Relaxed structures from a DFT study of As substituting for Si at the (114)[1-10] symmetric tilt grain boundary in C11b MoSi2

They can include metastable forms and reference structures, such as a clean host or a free molecule. Learned potentials proposed many of the starting structures, and made any amorphous part.

A periodic cell (AsMo48Si95), relaxed in r2SCAN with the first 24 atoms held:
144
Lattice="6.792 -5.9819 0 6.792 5.9819 0 0 0 24.0344" pbc="T T T"
Si 7.597 -3.349 0.242
Si 5.333 2.633 0.242
Si 9.861 2.633 0.242
Mo 2.32 -0.952 0.492
Mo 6.848 -0.952 0.492
Mo 11.376 -0.952 0.492
Si 2.655 1.518 0.981
Si 7.183 1.518 0.981
Si 11.711 1.518 0.981
Si 4.716 -1.73 1.651
Si 9.244 -1.73 1.651
Si 6.98 4.252 1.651
Si 2.054 0.121 22.04
Si 6.582 0.121 22.04
Si 11.11 0.121 22.04
Si 6.552 -2.538 22.349
Si 4.288 3.444 22.349
Si 8.816 3.444 22.349
Mo 6.556 -5.119 22.925
Mo 4.292 0.863 22.925
Mo 8.82 0.863 22.925
Si 4.53 -1.563 23.307
Si 9.058 -1.563 23.307
Si 6.794 4.419 23.307
Mo 7.044 -5.203 2.061
Mo 4.78 0.779 2.061
Mo 9.308 0.779 2.06
Si 6.969 -2.636 2.555
Si 4.705 3.346 2.555
Si 9.233 3.346 2.555
Si 2.487 -0.052 3.004
Si 7.015 -0.052 3.005
Si 11.543 -0.052 3.005
Mo 4.739 -3.478 3.51
Mo 9.267 -3.478 3.509
Mo 7.003 2.504 3.51
Si 4.744 -0.905 4.047
Si 9.272 -0.904 4.047
Si 7.008 5.077 4.047
Si 7.003 -4.335 4.485
Si 4.739 1.647 4.485
Si 9.267 1.648 4.484
Mo 2.485 -1.773 4.989
Mo 7.012 -1.775 4.989
Mo 11.542 -1.774 4.99
Si 2.481 0.784 5.499
Si 7.009 0.784 5.501
Si 11.538 0.783 5.501
Si 4.746 -2.628 5.968
Si 9.274 -2.629 5.964
Si 7.011 3.355 5.969
Mo 0.223 -0.059 6.466
Mo 4.747 -0.06 6.463
Mo 9.277 -0.055 6.461
Si 7.01 -3.474 6.997
Si 4.749 2.51 6.998
Si 9.276 2.509 6.996
Si 2.484 -0.904 7.462
Si 7.005 -0.901 7.462
Si 11.546 -0.9 7.463
Mo 2.484 1.637 7.961
Mo 7.008 1.637 7.961
Mo 11.536 1.635 7.962
Si 9.27 -1.719 8.424
Si 4.741 -1.755 8.459
Si 7.013 4.229 8.464
Si 7.006 -5.209 8.906
Si 4.758 0.771 8.899
Si 9.278 0.783 8.91
Mo 7.001 -2.639 9.393
Mo 4.74 3.345 9.401
Mo 9.265 3.338 9.401
Si 2.488 -0.177 10.007
Si 7.018 -0.128 10.023
Si 11.547 -0.123 10.03
Si 4.776 -3.445 10.332
Si 7.043 2.537 10.336
As 9.303 -3.437 10.377
Mo 4.775 -0.876 10.889
Mo 9.302 -0.873 10.901
Mo 7.051 5.114 10.897
Si 6.766 -4.42 11.315
Si 4.616 1.538 11.299
Si 9.064 1.558 11.295
Si 3.734 -2.628 12.263
Si 6.013 3.361 12.273
Si 8.246 -2.603 12.365
Mo 2.207 0.951 12.524
Mo 6.758 0.954 12.514
Mo 11.265 0.959 12.517
Si 1.877 -1.521 13.018
Si 6.363 -1.503 12.992
Si 10.934 -1.517 13.016
Si 6.59 -4.269 13.694
Si 4.335 1.733 13.67
Si 8.875 1.725 13.681
Mo 4.267 -0.777 14.087
Mo 8.811 -0.779 14.103
Mo 6.54 5.199 14.088
Si 8.888 -3.356 14.599
Si 4.349 -3.343 14.58
Si 6.619 2.631 14.581
Si 6.571 0.05 15.031
Si 2.038 0.051 15.037
Si 11.098 0.053 15.036
Mo 6.583 -2.504 15.534
Mo 4.322 3.478 15.533
Mo 8.847 3.482 15.536
Si 6.578 -5.081 16.08
Si 4.317 0.903 16.075
Si 8.843 0.905 16.077
Si 4.321 -1.648 16.514
Si 8.849 -1.648 16.521
Si 6.586 4.332 16.515
Mo 2.048 1.772 17.017
Mo 6.576 1.772 17.015
Mo 11.105 1.773 17.016
Si 2.053 -0.786 17.53
Si 6.58 -0.784 17.529
Si 11.109 -0.784 17.53
Si 6.579 -3.356 17.997
Si 4.317 2.624 17.999
Si 8.844 2.624 17.998
Mo 4.314 0.059 18.492
Mo 8.842 0.058 18.494
Mo 13.37 0.058 18.493
Si 4.315 -2.513 19.025
Si 8.843 -2.514 19.027
Si 6.579 3.469 19.025
Si 2.052 0.9 19.495
Si 6.58 0.9 19.493
Si 11.108 0.901 19.493
Mo 2.055 -1.641 19.984
Mo 6.583 -1.641 19.984
Mo 11.111 -1.641 19.984
Si 6.583 -4.235 20.493
Si 4.319 1.747 20.493
Si 8.847 1.747 20.493
Si 4.314 -0.783 20.931
Si 8.841 -0.783 20.932
Si 6.577 5.199 20.932
Mo 4.328 -3.35 21.43
Mo 8.856 -3.35 21.431
Mo 6.592 2.632 21.43

A slab (AsMo48Si95, net moment 0.8 μB), relaxed in r2SCAN with the first 24 atoms held:
144
Lattice="6.792 -5.9819 0 6.792 5.9819 0 0 0 35.92" pbc="T T F"
Si 2.052 0.13 16.226
Si 6.58 0.13 16.226
Si 11.108 0.13 16.226
Si 6.548 -2.53 16.537
Si 4.284 3.452 16.537
Si 8.812 3.452 16.537
Mo 6.553 -5.111 17.121
Mo 4.289 0.871 17.121
Mo 8.817 0.871 17.121
Si 4.532 -1.551 17.494
Si 9.06 -1.551 17.494
Si 6.796 4.431 17.494
Si 7.612 -3.339 18.455
Si 5.348 2.643 18.455
Si 9.876 2.643 18.455
Mo 2.321 -0.945 18.718
Mo 6.849 -0.945 18.718
Mo 11.377 -0.945 18.718
Si 2.659 1.523 19.21
Si 7.187 1.523 19.21
Si 11.715 1.523 19.21
Si 4.719 -1.729 19.872
Si 9.247 -1.729 19.872
Si 6.983 4.253 19.872
Si 4.021 -2.664 6.495
Si 8.55 -2.664 6.495
Si 6.285 3.318 6.495
Mo 2.046 0.941 6.883
Mo 6.574 0.941 6.883
Mo 11.102 0.941 6.883
Si 1.989 -1.564 7.261
Si 6.517 -1.564 7.262
Si 11.045 -1.564 7.262
Si 6.567 -4.23 7.659
Si 4.303 1.752 7.659
Si 8.831 1.751 7.659
Mo 4.311 -0.801 8.266
Mo 8.839 -0.801 8.266
Mo 6.575 5.181 8.266
Si 4.335 -3.384 8.798
Si 8.863 -3.384 8.798
Si 6.599 2.598 8.798
Si 2.05 0.057 9.235
Si 6.578 0.057 9.235
Si 11.106 0.057 9.235
Mo 6.579 -2.504 9.714
Mo 4.315 3.478 9.714
Mo 8.843 3.478 9.714
Si 6.58 -5.055 10.209
Si 4.316 0.927 10.209
Si 8.844 0.928 10.209
Si 4.318 -1.641 10.687
Si 8.846 -1.641 10.687
Si 6.582 4.341 10.687
Mo 2.051 1.774 11.224
Mo 6.579 1.774 11.224
Mo 11.107 1.774 11.224
Si 2.053 -0.785 11.706
Si 6.581 -0.785 11.706
Si 11.109 -0.785 11.707
Si 6.58 -3.359 12.182
Si 4.316 2.623 12.182
Si 8.844 2.623 12.182
Mo 4.315 0.063 12.678
Mo 8.843 0.063 12.678
Mo 13.371 0.063 12.678
Si 4.314 -2.508 13.21
Si 8.842 -2.508 13.21
Si 6.578 3.474 13.21
Si 2.051 0.905 13.679
Si 6.579 0.905 13.679
Si 11.107 0.905 13.679
Mo 2.054 -1.634 14.178
Mo 6.582 -1.634 14.178
Mo 11.11 -1.634 14.178
Si 6.581 -4.227 14.678
Si 4.317 1.755 14.678
Si 8.845 1.755 14.678
Si 4.311 -0.773 15.113
Si 8.839 -0.773 15.113
Si 6.575 5.209 15.113
Mo 4.327 -3.341 15.626
Mo 8.855 -3.341 15.626
Mo 6.591 2.641 15.625
Mo 7.046 -5.199 20.282
Mo 4.782 0.783 20.282
Mo 9.308 0.784 20.28
Si 6.971 -2.633 20.782
Si 4.707 3.346 20.776
Si 9.234 3.35 20.785
Si 2.487 -0.048 21.238
Si 7.015 -0.044 21.24
Si 11.544 -0.049 21.232
Mo 4.737 -3.475 21.727
Mo 9.267 -3.475 21.731
Mo 7.001 2.509 21.736
Si 4.744 -0.905 22.274
Si 9.27 -0.904 22.271
Si 7.01 5.083 22.283
Si 7.004 -4.333 22.718
Si 4.738 1.646 22.713
Si 9.265 1.649 22.715
Mo 2.485 -1.77 23.216
Mo 7.012 -1.77 23.207
Mo 11.54 -1.776 23.203
Si 2.477 0.784 23.742
Si 7.006 0.789 23.748
Si 11.535 0.789 23.727
Si 4.75 -2.631 24.192
Si 9.267 -2.63 24.201
Si 7.015 3.353 24.211
Mo 0.22 -0.059 24.696
Mo 4.747 -0.064 24.69
Mo 9.266 -0.058 24.682
Si 7.008 -3.479 25.237
Si 4.741 2.492 25.221
Si 9.277 2.517 25.243
Si 11.543 -0.941 25.633
Si 2.469 -0.894 25.73
Si 7.015 -0.91 25.723
Mo 2.476 1.642 26.186
Mo 11.532 1.635 26.158
Mo 7.016 1.654 26.219
Si 4.735 -1.8 26.657
Si 9.255 -1.769 26.687
Si 7.027 4.242 26.708
Si 4.769 0.735 27.125
Si 9.321 0.763 27.121
Si 7.011 -5.125 27.265
Mo 6.984 -2.603 27.618
Mo 4.713 3.314 27.603
Mo 9.316 3.334 27.67
Si 11.532 -0.16 28.001
Si 2.43 -0.111 28.254
Si 7.005 -0.14 28.267
Si 9.181 -3.392 28.639
Si 4.792 -3.502 28.682
Si 6.88 2.709 28.692
Mo 4.733 -0.94 29.009
Mo 9.357 -0.838 29.046
Mo 6.87 5.149 29.043
Si 4.402 1.431 29.404
Si 8.789 1.495 29.374
As 11.595 0.448 30.268

A slab (AsMo48Si95, net moment 1.6 μB), relaxed in r2SCAN with the first 24 atoms held:
144
Lattice="6.792 -5.9819 0 6.792 5.9819 0 0 0 35.92" pbc="T T F"
Si 2.052 0.13 16.226
Si 6.58 0.13 16.226
Si 11.108 0.13 16.226
Si 6.548 -2.53 16.537
Si 4.284 3.452 16.537
Si 8.812 3.452 16.537
Mo 6.553 -5.111 17.121
Mo 4.289 0.871 17.121
Mo 8.817 0.871 17.121
Si 4.532 -1.551 17.494
Si 9.06 -1.551 17.494
Si 6.796 4.431 17.494
Si 7.612 -3.339 18.455
Si 5.348 2.643 18.455
Si 9.876 2.643 18.455
Mo 2.321 -0.945 18.718
Mo 6.849 -0.945 18.718
Mo 11.377 -0.945 18.718
Si 2.659 1.523 19.21
Si 7.187 1.523 19.21
Si 11.715 1.523 19.21
Si 4.719 -1.729 19.872
Si 9.247 -1.729 19.872
Si 6.983 4.253 19.872
Si 4.021 -2.664 6.495
Si 8.549 -2.664 6.495
Si 6.285 3.318 6.495
Mo 2.046 0.941 6.883
Mo 6.574 0.941 6.883
Mo 11.102 0.941 6.883
Si 1.989 -1.564 7.262
Si 6.517 -1.564 7.262
Si 11.045 -1.564 7.262
Si 6.567 -4.23 7.659
Si 4.303 1.752 7.659
Si 8.831 1.752 7.659
Mo 4.311 -0.801 8.266
Mo 8.839 -0.801 8.266
Mo 6.575 5.181 8.266
Si 4.335 -3.384 8.798
Si 8.863 -3.384 8.798
Si 6.599 2.598 8.798
Si 2.05 0.057 9.235
Si 6.578 0.057 9.235
Si 11.106 0.057 9.235
Mo 6.579 -2.504 9.714
Mo 4.315 3.478 9.714
Mo 8.843 3.478 9.714
Si 6.58 -5.054 10.209
Si 4.316 0.927 10.209
Si 8.844 0.928 10.209
Si 4.318 -1.641 10.687
Si 8.846 -1.641 10.687
Si 6.582 4.341 10.687
Mo 2.05 1.774 11.224
Mo 6.579 1.774 11.224
Mo 11.107 1.774 11.224
Si 2.053 -0.785 11.706
Si 6.581 -0.785 11.706
Si 11.109 -0.785 11.706
Si 6.58 -3.359 12.182
Si 4.316 2.623 12.182
Si 8.844 2.623 12.182
Mo 4.315 0.063 12.678
Mo 8.843 0.063 12.678
Mo 13.371 0.063 12.678
Si 4.314 -2.508 13.21
Si 8.842 -2.508 13.21
Si 6.578 3.474 13.21
Si 2.051 0.905 13.679
Si 6.579 0.905 13.679
Si 11.107 0.905 13.679
Mo 2.054 -1.634 14.178
Mo 6.582 -1.634 14.178
Mo 11.11 -1.634 14.178
Si 6.581 -4.227 14.678
Si 4.317 1.755 14.678
Si 8.845 1.755 14.678
Si 4.311 -0.773 15.113
Si 8.839 -0.773 15.113
Si 6.575 5.209 15.113
Mo 4.327 -3.341 15.625
Mo 8.855 -3.341 15.626
Mo 6.591 2.641 15.626
Mo 7.045 -5.2 20.281
Mo 4.782 0.784 20.282
Mo 9.309 0.783 20.282
Si 6.97 -2.633 20.78
Si 4.708 3.349 20.783
Si 9.234 3.348 20.781
Si 2.487 -0.048 21.235
Si 7.015 -0.045 21.239
Si 11.543 -0.048 21.237
Mo 4.737 -3.475 21.73
Mo 9.266 -3.475 21.73
Mo 7.002 2.51 21.735
Si 4.744 -0.903 22.272
Si 9.27 -0.903 22.273
Si 7.007 5.082 22.28
Si 7.002 -4.333 22.713
Si 4.739 1.649 22.715
Si 9.266 1.648 22.713
Mo 2.484 -1.773 23.213
Mo 7.012 -1.769 23.207
Mo 11.54 -1.771 23.215
Si 2.478 0.785 23.732
Si 7.007 0.791 23.747
Si 11.538 0.785 23.737
Si 4.745 -2.63 24.197
Si 9.273 -2.629 24.195
Si 7.007 3.356 24.209
Mo 0.218 -0.057 24.688
Mo 4.743 -0.06 24.686
Mo 9.277 -0.061 24.687
Si 7.003 -3.479 25.218
Si 4.743 2.513 25.241
Si 9.272 2.506 25.23
Si 2.467 -0.907 25.697
Si 7.004 -0.905 25.709
Si 11.546 -0.901 25.715
Mo 2.48 1.642 26.179
Mo 11.539 1.643 26.188
Mo 7.007 1.652 26.208
Si 4.751 -1.78 26.672
Si 9.269 -1.777 26.672
Si 7.002 4.224 26.702
Si 4.71 0.763 27.12
Si 9.267 0.762 27.115
Si 7.018 -5.152 27.211
Mo 7.017 -2.621 27.602
Mo 9.278 3.335 27.645
Mo 4.733 3.336 27.66
Si 2.482 -0.092 28.209
Si 7.02 -0.105 28.242
Si 11.559 -0.074 28.245
Si 4.796 -3.418 28.637
Si 9.265 -3.425 28.599
Si 7.064 2.646 28.732
Mo 4.717 -0.912 29.02
Mo 9.294 -0.898 29.028
Mo 7.041 5.134 28.997
Si 5.117 1.443 29.415
Si 9.429 1.485 29.416
As 7.306 -4.312 29.826

A slab (AsMo48Si95, net moment 1.7 μB), relaxed in r2SCAN with the first 24 atoms held:
144
Lattice="6.792 -5.9819 0 6.792 5.9819 0 0 0 35.92" pbc="T T F"
Si 2.052 0.13 16.226
Si 6.58 0.13 16.226
Si 11.108 0.13 16.226
Si 6.548 -2.53 16.537
Si 4.284 3.452 16.537
Si 8.812 3.452 16.537
Mo 6.553 -5.111 17.121
Mo 4.289 0.871 17.121
Mo 8.817 0.871 17.121
Si 4.532 -1.551 17.494
Si 9.06 -1.551 17.494
Si 6.796 4.431 17.494
Si 7.612 -3.339 18.455
Si 5.348 2.643 18.455
Si 9.876 2.643 18.455
Mo 2.321 -0.945 18.718
Mo 6.849 -0.945 18.718
Mo 11.377 -0.945 18.718
Si 2.659 1.523 19.21
Si 7.187 1.523 19.21
Si 11.715 1.523 19.21
Si 4.719 -1.729 19.872
Si 9.247 -1.729 19.872
Si 6.983 4.253 19.872
Si 4.021 -2.664 6.495
Si 8.549 -2.664 6.495
Si 6.285 3.318 6.495
Mo 2.046 0.941 6.883
Mo 6.574 0.941 6.883
Mo 11.102 0.941 6.883
Si 1.989 -1.564 7.262
Si 6.517 -1.564 7.262
Si 11.045 -1.564 7.262
Si 6.567 -4.23 7.659
Si 4.303 1.751 7.659
Si 8.831 1.751 7.659
Mo 4.311 -0.801 8.266
Mo 8.839 -0.801 8.266
Mo 6.575 5.181 8.266
Si 4.335 -3.384 8.798
Si 8.863 -3.384 8.798
Si 6.599 2.598 8.798
Si 2.05 0.057 9.235
Si 6.578 0.057 9.235
Si 11.106 0.057 9.235
Mo 6.578 -2.504 9.714
Mo 4.314 3.478 9.714
Mo 8.842 3.478 9.714
Si 6.58 -5.055 10.209
Si 4.316 0.927 10.209
Si 8.844 0.927 10.209
Si 4.318 -1.641 10.687
Si 8.846 -1.641 10.687
Si 6.582 4.341 10.687
Mo 2.05 1.774 11.224
Mo 6.578 1.774 11.224
Mo 11.106 1.774 11.224
Si 2.053 -0.785 11.707
Si 6.58 -0.785 11.707
Si 11.108 -0.785 11.707
Si 6.58 -3.359 12.182
Si 4.316 2.623 12.182
Si 8.844 2.623 12.182
Mo 4.315 0.063 12.678
Mo 8.843 0.063 12.678
Mo 13.371 0.063 12.678
Si 4.314 -2.508 13.21
Si 8.842 -2.508 13.21
Si 6.578 3.474 13.21
Si 2.051 0.905 13.679
Si 6.579 0.905 13.679
Si 11.107 0.905 13.679
Mo 2.054 -1.634 14.178
Mo 6.582 -1.634 14.178
Mo 11.11 -1.634 14.178
Si 6.581 -4.227 14.678
Si 4.317 1.755 14.678
Si 8.845 1.755 14.678
Si 4.311 -0.773 15.113
Si 8.839 -0.773 15.113
Si 6.575 5.209 15.113
Mo 4.327 -3.341 15.626
Mo 8.855 -3.341 15.626
Mo 6.591 2.641 15.626
Mo 7.046 -5.199 20.281
Mo 4.782 0.784 20.282
Mo 9.309 0.784 20.282
Si 6.971 -2.633 20.781
Si 4.708 3.349 20.781
Si 9.234 3.349 20.783
Si 2.488 -0.048 21.236
Si 7.016 -0.045 21.239
Si 11.544 -0.048 21.236
Mo 4.738 -3.474 21.73
Mo 9.267 -3.475 21.73
Mo 7.002 2.51 21.736
Si 4.746 -0.904 22.273
Si 9.271 -0.902 22.272
Si 7.009 5.082 22.28
Si 7.003 -4.332 22.712
Si 4.74 1.648 22.713
Si 9.267 1.65 22.716
Mo 2.485 -1.772 23.217
Mo 7.013 -1.768 23.207
Mo 11.541 -1.773 23.212
Si 2.478 0.785 23.733
Si 7.008 0.792 23.75
Si 11.538 0.786 23.732
Si 4.744 -2.629 24.196
Si 9.274 -2.631 24.195
Si 7.012 3.357 24.211
Mo 0.219 -0.056 24.688
Mo 4.743 -0.061 24.688
Mo 9.278 -0.061 24.686
Si 7.012 -3.477 25.216
Si 4.748 2.508 25.229
Si 9.273 2.51 25.242
Si 2.468 -0.901 25.713
Si 7.009 -0.902 25.712
Si 11.55 -0.906 25.699
Mo 2.479 1.642 26.181
Mo 11.539 1.645 26.18
Mo 7.011 1.654 26.21
Si 4.757 -1.775 26.673
Si 9.269 -1.782 26.67
Si 7.011 4.23 26.705
Si 4.71 0.763 27.112
Si 9.299 0.764 27.12
Si 7.007 -5.149 27.209
Mo 7.005 -2.619 27.602
Mo 4.747 3.335 27.641
Mo 9.286 3.329 27.671
Si 7.01 -0.109 28.24
Si 11.545 -0.09 28.216
Si 2.466 -0.056 28.264
Si 4.758 -3.425 28.609
Si 9.263 -3.441 28.61
Si 7.016 2.667 28.756
Mo 4.714 -0.901 29.025
Mo 9.306 -0.916 29.02
Mo 6.991 5.147 29.002
Si 9.055 1.443 29.429
Si 4.982 1.468 29.406
As 6.712 -4.3 29.826

A slab (AsMo48Si95, net moment 1.3 μB), relaxed in r2SCAN with the first 24 atoms held:
144
Lattice="6.792 -5.9819 0 6.792 5.9819 0 0 0 35.92" pbc="T T F"
Si 2.052 0.13 16.226
Si 6.58 0.13 16.226
Si 11.108 0.13 16.226
Si 6.548 -2.53 16.537
Si 4.284 3.452 16.537
Si 8.812 3.452 16.537
Mo 6.553 -5.111 17.121
Mo 4.289 0.871 17.121
Mo 8.817 0.871 17.121
Si 4.532 -1.551 17.494
Si 9.06 -1.551 17.494
Si 6.796 4.431 17.494
Si 7.612 -3.339 18.455
Si 5.348 2.643 18.455
Si 9.876 2.643 18.455
Mo 2.321 -0.945 18.718
Mo 6.849 -0.945 18.718
Mo 11.377 -0.945 18.718
Si 2.659 1.523 19.21
Si 7.187 1.523 19.21
Si 11.715 1.523 19.21
Si 4.719 -1.729 19.872
Si 9.247 -1.729 19.872
Si 6.983 4.253 19.872
Si 4.02 -2.664 6.495
Si 8.548 -2.664 6.495
Si 6.285 3.318 6.495
Mo 2.045 0.941 6.883
Mo 6.572 0.941 6.883
Mo 11.101 0.941 6.883
Si 1.988 -1.564 7.262
Si 6.516 -1.564 7.262
Si 11.044 -1.564 7.262
Si 6.565 -4.231 7.66
Si 4.301 1.752 7.66
Si 8.83 1.751 7.66
Mo 4.31 -0.801 8.267
Mo 8.838 -0.802 8.267
Mo 6.574 5.181 8.267
Si 4.334 -3.384 8.798
Si 8.862 -3.384 8.798
Si 6.598 2.598 8.798
Si 2.049 0.057 9.235
Si 6.577 0.057 9.236
Si 11.105 0.056 9.235
Mo 6.577 -2.504 9.715
Mo 4.314 3.478 9.715
Mo 8.841 3.478 9.715
Si 6.579 -5.055 10.209
Si 4.315 0.927 10.209
Si 8.843 0.927 10.209
Si 4.317 -1.641 10.687
Si 8.845 -1.641 10.687
Si 6.581 4.341 10.688
Mo 2.05 1.774 11.224
Mo 6.578 1.774 11.225
Mo 11.106 1.774 11.224
Si 2.052 -0.785 11.707
Si 6.58 -0.785 11.707
Si 11.108 -0.785 11.707
Si 6.579 -3.359 12.182
Si 4.315 2.623 12.182
Si 8.843 2.623 12.182
Mo 4.314 0.063 12.679
Mo 8.842 0.063 12.679
Mo 13.37 0.063 12.679
Si 4.314 -2.508 13.21
Si 8.842 -2.508 13.21
Si 6.578 3.474 13.211
Si 2.05 0.905 13.679
Si 6.578 0.905 13.679
Si 11.106 0.905 13.679
Mo 2.053 -1.634 14.179
Mo 6.581 -1.634 14.179
Mo 11.109 -1.634 14.179
Si 6.581 -4.227 14.678
Si 4.317 1.755 14.678
Si 8.845 1.755 14.678
Si 4.311 -0.773 15.113
Si 8.839 -0.773 15.113
Si 6.575 5.209 15.113
Mo 4.326 -3.342 15.626
Mo 8.854 -3.342 15.626
Mo 6.59 2.64 15.627
Mo 7.045 -5.199 20.285
Mo 4.781 0.783 20.285
Mo 9.309 0.783 20.285
Si 6.97 -2.634 20.78
Si 4.707 3.35 20.783
Si 9.235 3.35 20.783
Si 2.486 -0.047 21.236
Si 7.015 -0.047 21.235
Si 11.544 -0.047 21.235
Mo 4.738 -3.473 21.735
Mo 9.265 -3.473 21.735
Mo 7.002 2.508 21.735
Si 4.743 -0.902 22.272
Si 9.272 -0.902 22.272
Si 7.007 5.079 22.274
Si 7.002 -4.332 22.713
Si 4.738 1.651 22.712
Si 9.267 1.651 22.712
Mo 2.483 -1.768 23.216
Mo 7.012 -1.77 23.214
Mo 11.541 -1.768 23.216
Si 2.476 0.791 23.738
Si 7.007 0.793 23.739
Si 11.538 0.791 23.738
Si 4.745 -2.624 24.199
Si 9.273 -2.624 24.199
Si 7.009 3.35 24.203
Mo 0.217 -0.061 24.692
Mo 4.744 -0.054 24.69
Mo 9.274 -0.054 24.691
Si 7.008 -3.476 25.229
Si 4.747 2.514 25.226
Si 9.271 2.514 25.226
Si 2.48 -0.9 25.712
Si 7.007 -0.916 25.685
Si 11.535 -0.9 25.713
Mo 7.008 1.639 26.193
Mo 2.477 1.655 26.19
Mo 11.54 1.655 26.19
Si 4.733 -1.762 26.675
Si 9.285 -1.763 26.676
Si 7.008 4.205 26.68
Si 7.008 -5.205 27.13
Si 4.732 0.783 27.11
Si 9.284 0.783 27.111
Mo 7.009 -2.641 27.645
Mo 4.747 3.342 27.639
Mo 9.27 3.342 27.639
Si 2.46 -0.087 28.259
Si 11.557 -0.089 28.258
As 7.008 0.001 28.488
Si 7.009 2.588 28.625
Si 4.801 -3.359 28.655
Si 9.215 -3.36 28.655
Mo 4.717 -0.875 29.033
Mo 9.298 -0.876 29.032
Mo 7.008 5.104 29.036
Si 4.344 1.491 29.43
Si 9.676 1.489 29.43
Si 7.006 -4.493 29.458
